Relaxed point defects in Lu2Mo3O12 (C2/c)

Each is one defect in a periodic cell, named by the atoms that it adds and removes. Nearby atoms may have rearranged, and its site needn't be the most stable one. Unless it was free, the lattice is the bulk crystal's, which may come from another functional.

One interstitial Lu atom (Lu13Mo18O72, charge +2, atomic moments summing to 0.9 μB), loosely relaxed in r2SCAN:
103
Lattice="0 -11.1734 0 -3.7275 0 10.5544 -11.1304 -5.5867 -0.0601" pbc="T T T"
O -4.839 -6.122 0.448
O -7.969 -14.333 0.528
O -8.497 -11.636 0.493
Mo -10.2 -12.411 0.595
O -1.181 -11.63 0.553
O -4.22 -8.838 0.64
O -0.588 -3.102 0.568
Mo -2.823 -12.436 0.718
Mo -6.467 -6.918 0.684
Lu -6.497 -12.599 0.874
Lu -10.213 -6.98 0.903
Lu -2.773 -6.958 0.926
O -0.709 -6.036 0.9
O -8.063 -6.137 0.98
O -4.412 -11.557 1.12
O -8.729 -8.854 1.103
O -5.026 -3.32 1.122
O -1.297 -8.887 1.219
O -10.092 -13.263 2.127
O -6.188 -7.888 2.211
O -2.672 -2.159 2.222
O -6.757 -10.682 2.29
O -10.658 -5.212 2.33
O -3.239 -5.262 2.402
Mo -8.339 -9.819 2.553
Lu -4.651 -9.739 2.622
Mo -4.652 -4.247 2.619
Mo -0.956 -9.851 2.68
O -9.75 -10.786 2.837
O -6.062 -5.264 2.844
O -2.558 -10.688 2.938
O -6.638 -13.328 3.012
O -3.132 -7.882 3.021
O -10.318 -7.699 3.036
O -7.993 -8.88 4.031
O -11.698 -14.45 4.051
O -4.901 -11.556 4.115
O -4.28 -3.317 4.116
O -12.369 -11.728 4.186
Lu -10.218 -12.566 4.263
Lu -6.528 -6.963 4.317
O -8.592 -6.037 4.325
Lu -2.813 -1.422 4.359
Mo -6.487 -12.44 4.522
Mo -2.839 -6.914 4.549
O -5.083 -8.839 4.603
O -12.463 -8.732 4.641
Mo -10.229 -6.826 4.559
O -11.932 -6.036 4.642
O -8.713 -14.281 4.661
O -8.127 -11.641 4.694
O -4.47 -6.123 4.799
O -10.504 -10.704 5.61
O -6.751 -5.049 5.657
O -3.123 -10.709 5.794
O -2.558 -8.094 5.792
O -9.942 -8.029 5.771
Mo -8.442 -4.35 5.84
O -6.131 -2.389 5.781
Mo -12.154 -9.933 5.856
Mo -4.741 -9.896 6.046
Lu -8.433 -9.794 6.135
O -10.08 -5.156 6.074
O -2.601 -5.207 6.15
Lu -12.137 -15.395 6.179
O -6.304 -10.776 6.193
Lu -4.705 -4.244 6.228
O -10.687 -13.499 6.348
O -6.948 -7.934 6.321
O -3.266 -2.339 6.427
O -12.007 -9.103 7.401
O -8.324 -3.544 7.406
O -8.862 -11.571 7.522
O -12.539 -6.038 7.515
O -4.669 -8.973 7.559
O -5.161 -6.072 7.581
Mo -10.223 -12.62 7.86
Mo -6.513 -7.119 7.898
Mo -2.81 -1.428 7.923
O -11.617 -11.635 8.207
O -8.37 -8.98 8.232
O -7.864 -6.072 8.221
O -12.14 -14.68 8.321
O -4.18 -11.558 8.256
O -4.725 -3.547 8.383
O -9.761 -13.515 9.367
O -13.479 -7.909 9.362
Lu -12.022 -9.814 9.541
O -6.09 -7.94 9.478
O -6.736 -10.778 9.597
O -14.083 -10.739 9.647
O -10.428 -5.215 9.627
Lu -8.329 -4.243 9.562
Mo -8.291 -9.89 9.75
Lu -4.6 -9.787 9.653
O -14.223 -13.624 9.948
Mo -12.003 -4.35 9.86
Mo -4.594 -4.349 9.949
O -9.904 -10.707 9.993
O -10.461 -8.094 9.992
O -6.901 -2.384 10.012
O -13.654 -5.125 10.095
O -6.286 -5.042 10.143

One interstitial Mo atom (Lu12Mo19O72, charge +6), loosely relaxed in r2SCAN:
103
Lattice="0 -11.1734 0 -3.7275 0 10.5544 -11.1304 -5.5867 -0.0601" pbc="T T T"
O -4.704 -6.178 0.35
O -8.011 -14.23 0.498
Mo -6.399 -6.821 0.483
O -0.598 -3.007 0.55
Mo -10.167 -12.328 0.678
O -8.105 -6.105 0.685
Lu -6.431 -12.655 0.801
O -1.235 -11.551 0.814
O -8.375 -11.471 0.77
Mo -2.774 -1.372 0.842
Lu -10.183 -6.932 0.864
O -0.656 -5.961 1.02
O -4.984 -3.277 1.044
O -4.297 -9.076 1.148
O -8.676 -8.819 1.108
Lu -2.689 -6.852 1.055
O -4.387 -11.731 1.295
O -1.362 -8.926 1.388
O -6.315 -7.553 2.07
O -10.044 -13.186 2.188
O -6.431 -10.581 2.205
O -10.545 -5.042 2.349
O -2.644 -2.3 2.315
Mo -8.349 -9.936 2.428
O -3.249 -5.124 2.386
Mo -4.643 -10.105 2.614
Mo -4.642 -4.114 2.616
Mo -12.069 -15.521 2.745
O -9.876 -10.625 2.823
O -6.038 -5.122 2.843
O -6.645 -13.47 2.918
O -2.853 -10.582 3.028
O -10.374 -7.601 2.986
O -2.967 -7.554 3.162
O -7.924 -8.925 3.842
O -4.897 -11.73 3.934
O -11.741 -14.405 4.065
O -4.985 -9.076 4.08
Lu -6.6 -6.849 4.176
O -8.634 -5.962 4.214
O -4.302 -3.277 4.187
Lu -10.236 -12.517 4.309
Mo -6.513 -12.538 4.388
O -8.057 -11.547 4.412
O -12.042 -5.883 4.404
Lu -2.856 -1.48 4.429
O -12.314 -11.69 4.488
Mo -10.253 -6.743 4.496
O -8.694 -14.18 4.683
O -12.404 -8.638 4.676
Mo -2.888 -6.821 4.748
O -4.582 -6.176 4.879
O -10.431 -10.598 5.552
O -9.851 -7.94 5.678
O -6.819 -5.041 5.651
Mo -12.151 -9.953 5.774
Mo -8.486 -4.317 5.808
O -6.217 -2.345 5.766
O -3.437 -10.679 5.859
O -2.854 -8.211 5.857
O -6.195 -10.679 6.033
Lu -8.423 -9.774 5.954
O -10.159 -5.117 5.965
Mo -4.81 -9.627 6.077
O -2.712 -5.134 6.086
Lu -12.173 -15.346 6.219
O -6.591 -8.029 6.153
Lu -4.775 -4.223 6.239
O -10.77 -13.502 6.366
O -3.383 -2.319 6.446
O -8.789 -11.65 7.281
O -12.013 -9.209 7.361
O -12.7 -6.036 7.386
O -8.371 -3.568 7.39
O -4.778 -9.009 7.734
O -5.172 -6.175 7.709
Mo -10.12 -12.633 7.822
Mo -6.505 -7.241 7.891
O -8.237 -9.008 8.05
Mo -2.895 -1.462 7.965
O -7.84 -6.176 8.073
O -11.444 -11.621 8.343
O -12.134 -14.798 8.367
O -4.642 -3.566 8.395
O -4.226 -11.65 8.503
O -9.632 -13.494 9.339
O -13.377 -7.915 9.362
Lu -11.97 -9.756 9.509
Lu -8.241 -4.227 9.545
O -6.422 -8.032 9.63
O -6.821 -10.686 9.743
Mo -8.201 -9.629 9.706
O -10.303 -5.136 9.701
O -13.985 -10.702 9.767
Lu -4.592 -9.774 9.83
O -9.578 -10.676 9.927
O -10.164 -8.209 9.929
O -14.292 -13.525 10.049
Mo -11.995 -4.369 9.954
Mo -4.53 -4.316 9.978
O -6.798 -2.352 10.018
O -6.195 -5.044 10.13
O -13.716 -16.185 10.176

One interstitial Mo atom (Lu12Mo19O72, charge +5, atomic moments summing to 0.9 μB), loosely relaxed in r2SCAN:
103
Lattice="0 -11.1734 0 -3.7275 0 10.5544 -11.1304 -5.5867 -0.0601" pbc="T T T"
O -4.74 -6.174 0.348
O -8.004 -14.237 0.5
Mo -6.435 -6.828 0.503
O -0.604 -3.022 0.556
Mo -10.175 -12.334 0.672
O -8.121 -6.081 0.721
Lu -6.441 -12.647 0.814
O -1.23 -11.551 0.762
O -8.384 -11.475 0.763
Mo -2.784 -1.349 0.804
Lu -10.195 -6.929 0.865
O -4.246 -8.972 1.036
Lu -2.74 -6.911 1.033
O -0.679 -5.998 1.003
O -8.704 -8.824 1.128
O -4.997 -3.28 1.054
O -4.39 -11.687 1.228
O -1.321 -8.935 1.354
O -6.337 -7.589 2.079
O -10.037 -13.193 2.183
O -6.444 -10.554 2.245
O -10.546 -5.071 2.339
O -2.652 -2.254 2.296
O -3.253 -5.143 2.373
Mo -8.355 -9.929 2.453
Mo -4.643 -10.105 2.615
Mo -4.642 -4.13 2.615
Mo -12.061 -15.515 2.72
O -9.872 -10.654 2.833
O -6.637 -13.426 2.936
O -6.032 -5.144 2.858
O -2.842 -10.553 2.99
O -10.381 -7.609 2.989
O -2.948 -7.59 3.151
O -7.965 -8.933 3.878
O -11.712 -14.41 4.044
O -4.896 -11.688 4.003
O -5.038 -8.972 4.195
Lu -6.546 -6.911 4.198
O -8.61 -6.001 4.23
O -4.29 -3.281 4.178
Lu -10.222 -12.514 4.307
Mo -6.504 -12.519 4.427
O -12.298 -11.666 4.448
O -12.034 -5.887 4.408
Lu -2.849 -1.473 4.418
O -8.06 -11.55 4.468
Mo -10.245 -6.749 4.499
O -8.686 -14.197 4.673
O -12.413 -8.646 4.673
Mo -2.85 -6.829 4.727
O -4.546 -6.175 4.885
O -10.423 -10.601 5.576
O -6.801 -5.05 5.645
O -9.885 -7.945 5.695
O -3.372 -10.682 5.843
Mo -12.14 -9.946 5.786
O -2.733 -8.187 5.847
Mo -8.468 -4.33 5.801
O -6.205 -2.368 5.775
Lu -8.417 -9.75 6.044
Mo -4.808 -9.685 6.003
O -10.146 -5.122 5.955
O -6.213 -10.718 6.095
O -2.68 -5.146 6.106
Lu -12.168 -15.354 6.206
O -6.723 -8.024 6.191
Lu -4.757 -4.246 6.24
O -10.749 -13.497 6.361
O -3.36 -2.328 6.443
O -8.8 -11.626 7.338
O -12.005 -9.195 7.371
O -12.663 -6.046 7.399
O -8.368 -3.575 7.385
O -4.751 -8.948 7.622
O -5.18 -6.154 7.663
Mo -10.138 -12.628 7.832
Mo -6.506 -7.23 7.893
Mo -2.878 -1.456 7.954
O -7.833 -6.154 8.125
O -8.265 -8.949 8.164
O -11.482 -11.631 8.328
O -12.14 -14.783 8.355
O -4.215 -11.627 8.447
O -4.648 -3.575 8.399
O -9.655 -13.5 9.342
O -13.398 -7.911 9.365
Lu -11.976 -9.765 9.52
Lu -8.257 -4.242 9.543
O -6.293 -8.028 9.595
O -6.804 -10.724 9.684
Lu -4.597 -9.753 9.742
O -10.333 -5.146 9.68
O -13.998 -10.706 9.773
Mo -8.204 -9.686 9.782
O -9.643 -10.678 9.945
O -10.281 -8.184 9.937
Mo -12.005 -4.362 9.94
O -14.262 -13.53 10.031
Mo -4.548 -4.328 9.982
O -6.809 -2.371 10.009
O -13.723 -16.189 10.15
O -6.213 -5.05 10.137

O in place of one Lu atom (Lu11Mo18O73, charge +1), loosely relaxed in r2SCAN:
102
Lattice="0 -11.1734 0 -3.7275 0 10.5544 -11.1304 -5.5867 -0.0601" pbc="T T T"
O -4.807 -6.122 0.415
O -8.013 -14.313 0.52
O -8.536 -11.688 0.537
O -1.167 -0.564 0.539
Mo -10.208 -12.541 0.598
O -4.278 -8.763 0.581
Mo -6.492 -6.85 0.608
O -0.586 -3.168 0.691
Mo -2.823 -1.324 0.727
Lu -6.474 -12.609 0.818
O -4.414 -11.638 0.88
O -8.135 -6.068 0.899
Lu -10.225 -6.976 1.008
Lu -2.804 -6.999 0.965
O -0.704 -6.148 1.061
O -5.094 -3.309 1.064
O -1.403 -8.922 1.177
O -8.76 -9.07 1.356
O -10.065 -13.448 2.037
O -6.672 -10.619 2.213
O -6.345 -7.595 2.191
O -2.859 -2.28 2.227
O -10.659 -5.21 2.406
O -3.216 -5.153 2.388
Mo -4.575 -4.089 2.623
O -10.138 -10.603 2.746
Mo -1.009 -9.869 2.673
O -2.42 -10.929 2.841
Mo -8.147 -9.957 2.778
O -6.547 -13.291 2.996
O -5.924 -5.122 2.99
O -10.287 -7.655 3.143
O -2.924 -7.591 3.161
O -11.932 -11.573 3.326
O -10.687 -11.635 3.491
O -11.939 -14.534 4.088
O -7.862 -8.786 4.078
O -4.241 -3.284 4.221
O -4.926 -11.616 4.288
O -8.105 -11.37 4.318
Lu -6.515 -6.884 4.325
Lu -2.837 -1.376 4.349
O -8.561 -5.978 4.381
Mo -6.533 -12.396 4.504
O -12.37 -8.589 4.615
Mo -10.219 -6.746 4.644
O -8.593 -14.194 4.705
O -5.014 -8.707 4.702
Mo -2.868 -6.856 4.747
O -11.928 -6.061 4.771
O -4.459 -6.138 5.044
O -10.396 -10.381 5.611
O -2.028 -5.375 5.615
O -3.106 -10.687 5.724
O -6.73 -5.016 5.689
Mo -8.432 -4.266 5.832
O -6.26 -2.318 5.838
Mo -4.752 -9.925 5.915
Mo -11.934 -9.631 5.918
O -2.559 -8.052 5.935
O -9.971 -7.944 5.902
O -6.378 -10.74 6.122
O -10.089 -5.084 6.051
Lu -12.14 -15.412 6.194
Lu -8.349 -9.726 6.231
Lu -4.873 -4.029 6.274
O -6.915 -7.851 6.407
O -3.243 -2.391 6.423
O -10.763 -13.593 6.495
O -8.837 -11.627 7.335
O -8.287 -3.522 7.437
O -4.639 -9.118 7.476
O -12.175 -8.97 7.545
O -12.576 -6.126 7.558
O -5.114 -5.884 7.645
Mo -10.233 -12.584 7.813
Mo -13.919 -7.153 7.944
Mo -6.47 -6.967 7.929
O -11.602 -11.506 8.113
O -4.124 -11.669 8.3
O -7.887 -6.024 8.25
O -12.255 -14.826 8.379
O -8.429 -9.076 8.351
O -4.652 -3.344 8.418
O -9.792 -13.5 9.331
O -6.054 -7.879 9.425
O -13.458 -7.939 9.536
O -6.698 -10.752 9.602
Lu -4.621 -9.841 9.643
Lu -8.362 -4.216 9.566
O -14.166 -10.75 9.664
Lu -12.034 -9.854 9.662
O -10.414 -5.217 9.664
O -14.305 -13.653 9.867
Mo -8.289 -9.941 9.892
Mo -12.059 -4.415 9.942
Mo -4.594 -4.269 9.937
O -9.948 -10.744 10.003
O -10.566 -8.132 10.039
O -6.811 -2.474 10.01
O -6.206 -5.086 10.123
O -13.745 -5.1 10.195

O in place of one Lu atom (Lu11Mo18O73, charge -1), loosely relaxed in r2SCAN:
102
Lattice="0 -11.1734 0 -3.7275 0 10.5544 -11.1304 -5.5867 -0.0601" pbc="T T T"
O -8.521 -11.75 0.373
O -4.86 -6.109 0.352
O -4.327 -8.736 0.502
O -1.173 -0.493 0.541
O -7.979 -14.34 0.616
Mo -6.514 -6.848 0.567
Mo -2.832 -12.458 0.71
O -0.67 -3.043 0.668
Lu -6.467 -12.603 0.833
Mo -10.258 -12.132 0.816
O -4.423 -11.605 0.86
Lu -2.856 -6.975 0.939
O -8.122 -6.02 0.862
O -0.871 -5.861 0.874
Lu -10.212 -6.915 0.966
O -5.084 -3.326 0.98
O -1.527 -8.926 1.144
O -8.66 -8.787 1.101
O -6.848 -10.724 2.123
O -6.34 -7.642 2.133
O -2.892 -2.282 2.181
O -3.306 -5.163 2.323
O -10.668 -5.146 2.376
O -10.846 -13.089 2.495
O -9.68 -10.818 2.505
Mo -8.258 -9.795 2.535
Mo -1.07 -9.881 2.63
Mo -4.645 -4.071 2.588
O -2.428 -11.007 2.819
O -6.379 -13.416 2.922
O -5.986 -5.12 2.937
O -2.979 -7.71 3.069
O -10.259 -7.633 3.081
O -10.979 -12.477 3.782
O -12.154 -11.615 3.88
O -12.068 -14.726 4.128
O -7.923 -8.871 4.062
O -4.193 -3.304 4.185
Lu -6.451 -6.978 4.294
O -8.489 -6.002 4.343
O -4.923 -11.659 4.389
Lu -2.824 -1.405 4.365
Mo -6.438 -12.602 4.52
O -8.377 -14.232 4.622
O -7.826 -11.505 4.623
O -12.377 -8.675 4.619
Mo -2.736 -6.858 4.586
Mo -10.174 -6.771 4.626
O -5.013 -8.778 4.759
O -11.9 -6.163 4.847
O -4.391 -6.16 4.847
O -10.456 -10.474 5.687
O -6.642 -5.122 5.707
O -3.065 -10.711 5.8
O -9.836 -7.959 5.84
O -2.436 -7.981 5.85
Mo -8.313 -4.317 5.767
Mo -12.039 -9.765 5.921
O -2.436 -5.195 5.934
O -10.031 -5.056 5.937
O -6.104 -2.477 5.9
Mo -4.694 -9.887 6.063
Lu -8.319 -9.824 6.126
Lu -12.115 -15.422 6.229
Lu -4.635 -4.219 6.223
O -6.891 -7.9 6.376
O -3.231 -2.336 6.436
O -10.721 -13.613 6.507
O -6.23 -10.665 6.466
O -8.821 -11.645 7.382
O -8.265 -3.566 7.368
O -12.12 -8.89 7.478
O -4.44 -8.963 7.569
O -12.522 -6.02 7.641
O -5.066 -5.992 7.63
Mo -10.266 -12.542 7.801
Mo -13.894 -7.065 7.911
Mo -6.465 -7.01 7.887
O -11.656 -11.456 8.031
O -7.874 -6.045 8.203
O -4.125 -11.618 8.312
O -8.401 -9.077 8.277
O -12.327 -14.65 8.424
O -4.562 -3.55 8.426
O -9.837 -13.474 9.306
O -6.056 -7.866 9.429
Lu -11.999 -9.775 9.546
O -13.496 -7.886 9.475
Lu -8.399 -4.19 9.493
O -6.682 -10.721 9.581
O -10.453 -5.148 9.575
Lu -4.637 -9.781 9.67
Mo -8.29 -9.928 9.816
O -14.085 -10.687 9.886
O -9.951 -10.728 9.922
O -10.525 -8.054 9.901
Mo -12.063 -4.327 9.937
O -6.83 -2.379 9.949
Mo -4.679 -4.274 10.038
O -6.358 -4.963 10.076
O -13.75 -16.2 10.185
O -14.275 -13.537 10.435

O in place of one Lu atom (Lu11Mo18O73, charge -3), loosely relaxed in r2SCAN:
102
Lattice="0 -11.1734 0 -3.7275 0 10.5544 -11.1304 -5.5867 -0.0601" pbc="T T T"
O -4.83 -6.167 0.33
O -8.554 -11.74 0.388
O -7.971 -14.345 0.528
O -4.284 -8.764 0.527
O -1.14 -0.543 0.52
Mo -6.493 -6.877 0.568
O -0.596 -3.156 0.638
Mo -10.238 -12.49 0.655
Mo -2.816 -12.462 0.672
Lu -6.511 -12.584 0.849
O -8.114 -6.054 0.844
O -4.423 -11.623 0.853
Lu -2.776 -6.961 0.909
O -0.732 -6.034 0.935
Lu -10.197 -7.005 0.959
O -5.107 -3.306 0.976
O -8.719 -8.867 1.106
O -1.388 -8.92 1.131
O -10.134 -13.486 2.016
O -6.344 -7.67 2.138
O -6.878 -10.81 2.201
O -3.371 -5.097 2.172
O -2.834 -2.221 2.178
O -10.615 -5.255 2.354
Mo -0.962 -9.897 2.607
Mo -8.285 -9.828 2.596
Mo -4.694 -4.061 2.586
O -2.39 -10.921 2.828
O -9.654 -10.802 2.823
O -6.402 -13.47 2.925
O -6.016 -5.153 2.912
O -2.958 -7.684 3.013
O -10.249 -7.713 3.094
O -11.869 -14.631 4.037
O -7.883 -8.876 4.106
O -1.517 -5.312 4.078
O -4.178 -3.285 4.162
O -11.947 -12.162 4.333
Lu -6.412 -6.972 4.297
O -8.489 -6.017 4.315
O -4.931 -11.657 4.354
Lu -2.818 -1.37 4.351
Mo -6.434 -12.621 4.518
Mo -2.683 -6.9 4.561
Mo -10.155 -6.783 4.595
O -8.371 -14.262 4.663
O -7.82 -11.556 4.725
O -5.004 -8.74 4.713
O -12.411 -8.511 4.752
O -11.856 -6.067 4.758
O -4.32 -6.064 4.831
O -6.644 -5.146 5.72
O -3.054 -10.718 5.764
O -10.536 -10.439 5.805
O -2.485 -8.085 5.839
Mo -8.306 -4.33 5.823
O -9.815 -7.922 5.851
O -6.077 -2.471 5.899
Mo -4.661 -9.841 6.028
Mo -12.15 -9.734 5.977
O -9.999 -5.072 5.988
Lu -8.363 -9.822 6.135
Lu -12.094 -15.382 6.161
Lu -4.609 -4.234 6.226
O -6.192 -10.609 6.45
O -6.882 -7.9 6.387
O -2.51 -5.12 6.359
O -3.256 -2.322 6.44
O -10.677 -13.631 6.503
O -8.787 -11.633 7.412
O -8.209 -3.555 7.414
O -4.433 -8.939 7.534
O -12.098 -8.857 7.555
O -12.489 -6.039 7.574
O -5.083 -5.991 7.641
Mo -10.227 -12.563 7.807
Mo -13.864 -7.065 7.892
Mo -6.48 -7.008 7.895
O -11.618 -11.533 8.133
O -7.908 -6.052 8.181
O -4.08 -11.582 8.274
O -8.387 -9.103 8.3
O -12.253 -14.747 8.363
O -4.698 -3.464 8.401
O -9.792 -13.483 9.311
O -6.087 -7.914 9.408
O -13.505 -7.879 9.467
Lu -8.336 -4.226 9.532
O -6.661 -10.76 9.615
O -14.123 -10.695 9.588
Lu -12.045 -9.824 9.586
Lu -4.584 -9.779 9.62
O -10.407 -5.192 9.596
Mo -8.278 -9.95 9.846
O -14.319 -13.593 9.894
O -10.523 -8.09 9.921
Mo -12.039 -4.385 9.899
Mo -4.593 -4.332 9.936
O -9.948 -10.711 9.977
O -6.278 -5.094 10.049
O -6.822 -2.442 9.963
O -13.723 -16.245 10.172

O in place of one Lu atom (Lu11Mo18O73, charge -5), loosely relaxed in r2SCAN:
102
Lattice="0 -11.1734 0 -3.7275 0 10.5544 -11.1304 -5.5867 -0.0601" pbc="T T T"
O -8.587 -11.718 0.26
O -4.843 -6.145 0.315
O -4.269 -8.761 0.438
O -8.001 -14.284 0.453
Mo -6.489 -6.882 0.533
Mo -10.258 -12.448 0.647
Mo -2.854 -12.409 0.592
O -0.61 -3.177 0.618
O -1.134 -0.561 0.62
Lu -6.528 -12.545 0.69
O -4.492 -11.632 0.743
O -8.115 -6.055 0.858
O -0.765 -6.014 0.931
O -5.116 -3.335 0.864
Lu -10.214 -7.047 0.989
Lu -2.815 -6.956 0.955
O -8.723 -8.87 1.091
O -1.375 -8.921 1.216
O -10.101 -13.439 2.008
O -6.91 -10.799 2.112
O -6.352 -7.729 2.078
O -2.938 -2.174 2.121
O -3.321 -5.02 2.176
O -10.653 -5.327 2.506
Mo -4.728 -4.052 2.494
Mo -8.294 -9.836 2.594
Mo -1.017 -9.938 2.663
O -6.382 -13.505 2.751
O -2.496 -10.881 2.841
O -9.674 -10.831 2.752
O -6 -5.208 2.801
O -10.28 -7.82 3.094
O -2.799 -7.378 3.151
O -11.955 -14.612 4.063
O -7.916 -8.879 4.098
O -4.297 -3.313 4.115
O -4.893 -11.739 4.199
O -8.495 -5.959 4.163
Lu -6.486 -7.031 4.267
Lu -2.867 -1.443 4.29
Mo -6.397 -12.672 4.363
O -8.324 -14.184 4.465
O -7.629 -11.445 4.513
Mo -10.194 -6.702 4.481
O -12.597 -8.785 4.631
O -12.197 -11.586 4.738
O -5.056 -8.826 4.665
O -11.977 -6.161 4.7
Mo -2.732 -6.772 4.826
O -4.484 -6.164 4.857
O -6.718 -5.117 5.595
Mo -8.347 -4.274 5.613
O -3.125 -10.758 5.748
O -10.085 -4.91 5.697
O -10.397 -9.939 5.769
O -6.139 -2.442 5.827
Mo -12.144 -9.906 5.877
O -2.593 -8.165 5.874
O -9.84 -7.607 5.86
Mo -4.659 -9.82 6.045
O -9.286 -12.187 6.11
Lu -12.204 -15.504 6.158
O -2.752 -5.202 6.243
Lu -4.729 -4.237 6.206
Lu -8.27 -10.164 6.321
O -6.849 -7.912 6.346
O -3.402 -2.293 6.35
O -6.097 -10.742 6.468
O -11.042 -13.859 6.87
O -8.311 -3.554 7.243
O -12.427 -8.977 7.437
O -12.473 -6.231 7.448
Mo -10.132 -12.541 7.598
O -4.493 -8.927 7.566
O -5.268 -5.964 7.626
Mo -13.881 -7.176 7.836
O -11.443 -11.33 7.852
Mo -6.6 -7.071 7.923
O -8.582 -11.279 8.194
O -7.991 -6.041 8.153
O -3.967 -11.574 8.333
O -8.19 -8.836 8.297
O -12.578 -15.027 8.402
O -4.696 -3.425 8.365
O -9.723 -13.42 9.224
Lu -8.407 -4.161 9.414
O -14.191 -10.716 9.534
Lu -12.093 -9.802 9.523
O -13.494 -7.885 9.478
O -6.018 -7.832 9.473
O -10.457 -5.168 9.576
Mo -8.327 -9.963 9.707
Lu -4.576 -9.77 9.665
O -6.571 -10.689 9.777
O -10.595 -7.983 9.808
O -14.36 -13.567 9.912
Mo -4.647 -4.325 9.901
O -6.796 -2.403 9.884
O -6.332 -5.038 10.044
Mo -12.115 -4.441 9.971
O -10.06 -10.476 10.095
O -13.795 -16.239 10.405

O in place of one Lu atom (Lu11Mo18O73, charge -2, atomic moments summing to 0.8 μB), loosely relaxed in r2SCAN:
102
Lattice="0 -11.1734 0 -3.7275 0 10.5544 -11.1304 -5.5867 -0.0601" pbc="T T T"
O -8.552 -11.75 0.361
O -4.844 -6.146 0.351
O -7.983 -14.359 0.526
O -4.291 -8.747 0.541
O -1.158 -0.539 0.54
Mo -10.241 -12.492 0.642
Mo -6.502 -6.874 0.574
O -0.603 -3.153 0.646
Mo -2.834 -12.46 0.699
O -8.116 -6.051 0.849
Lu -6.523 -12.592 0.86
O -4.434 -11.614 0.875
Lu -2.789 -6.948 0.911
O -0.737 -6.032 0.911
Lu -10.204 -6.996 0.968
O -5.126 -3.318 0.984
O -8.736 -8.859 1.11
O -1.414 -8.919 1.146
O -10.145 -13.463 2.023
O -6.356 -7.661 2.148
O -6.892 -10.79 2.191
O -3.357 -5.097 2.23
O -2.872 -2.241 2.2
O -10.623 -5.257 2.365
Mo -0.979 -9.91 2.608
Mo -8.294 -9.815 2.601
Mo -4.692 -4.05 2.598
O -2.401 -10.941 2.841
O -9.653 -10.809 2.806
O -6.378 -13.46 2.944
O -5.994 -5.145 2.961
O -10.243 -7.71 3.11
O -2.92 -7.595 3.084
O -12.409 -11.202 3.647
O -11.886 -14.643 4.037
O -7.891 -8.871 4.121
O -4.176 -3.313 4.201
O -11.765 -12.158 4.322
Lu -6.467 -6.994 4.304
O -8.493 -6.004 4.332
O -4.914 -11.673 4.395
Lu -2.808 -1.388 4.363
Mo -6.431 -12.621 4.539
Mo -10.157 -6.78 4.612
Mo -2.743 -6.793 4.628
O -8.372 -14.253 4.662
O -7.811 -11.554 4.72
O -5.016 -8.774 4.71
O -12.373 -8.616 4.715
O -11.872 -6.112 4.784
O -4.413 -6.161 4.925
O -10.461 -10.407 5.733
O -6.659 -5.136 5.748
O -3.04 -10.708 5.764
O -2.465 -8.038 5.812
Mo -8.319 -4.318 5.823
O -9.829 -7.919 5.875
O -6.092 -2.485 5.922
Mo -4.668 -9.867 6.025
Mo -12.036 -9.708 6.023
O -2.407 -5.184 6.015
O -10.02 -5.062 5.976
Lu -12.101 -15.386 6.161
Lu -8.301 -9.815 6.155
Lu -4.649 -4.206 6.256
O -6.875 -7.893 6.402
O -10.694 -13.6 6.482
O -6.203 -10.633 6.46
O -3.219 -2.348 6.454
O -8.794 -11.649 7.397
O -8.252 -3.548 7.415
O -4.433 -8.939 7.517
O -12.09 -8.849 7.569
O -12.505 -6.026 7.595
O -5.055 -5.968 7.661
Mo -10.238 -12.554 7.801
Mo -13.893 -7.035 7.906
Mo -6.462 -6.984 7.9
O -11.611 -11.448 8.031
O -7.896 -6.043 8.194
O -4.129 -11.575 8.253
O -8.405 -9.109 8.313
O -12.255 -14.721 8.351
O -4.715 -3.447 8.409
O -9.826 -13.473 9.309
O -6.084 -7.901 9.407
O -13.521 -7.869 9.459
Lu -8.352 -4.218 9.535
O -14.123 -10.677 9.582
O -6.678 -10.746 9.626
Lu -12.035 -9.831 9.615
Lu -4.597 -9.779 9.618
O -10.42 -5.192 9.577
O -14.328 -13.608 9.899
Mo -8.289 -9.941 9.864
O -10.526 -8.095 9.932
Mo -12.047 -4.382 9.879
Mo -4.602 -4.325 9.944
O -9.954 -10.729 9.972
O -6.842 -2.426 9.983
O -13.729 -5.088 10.143
O -6.29 -5.079 10.068
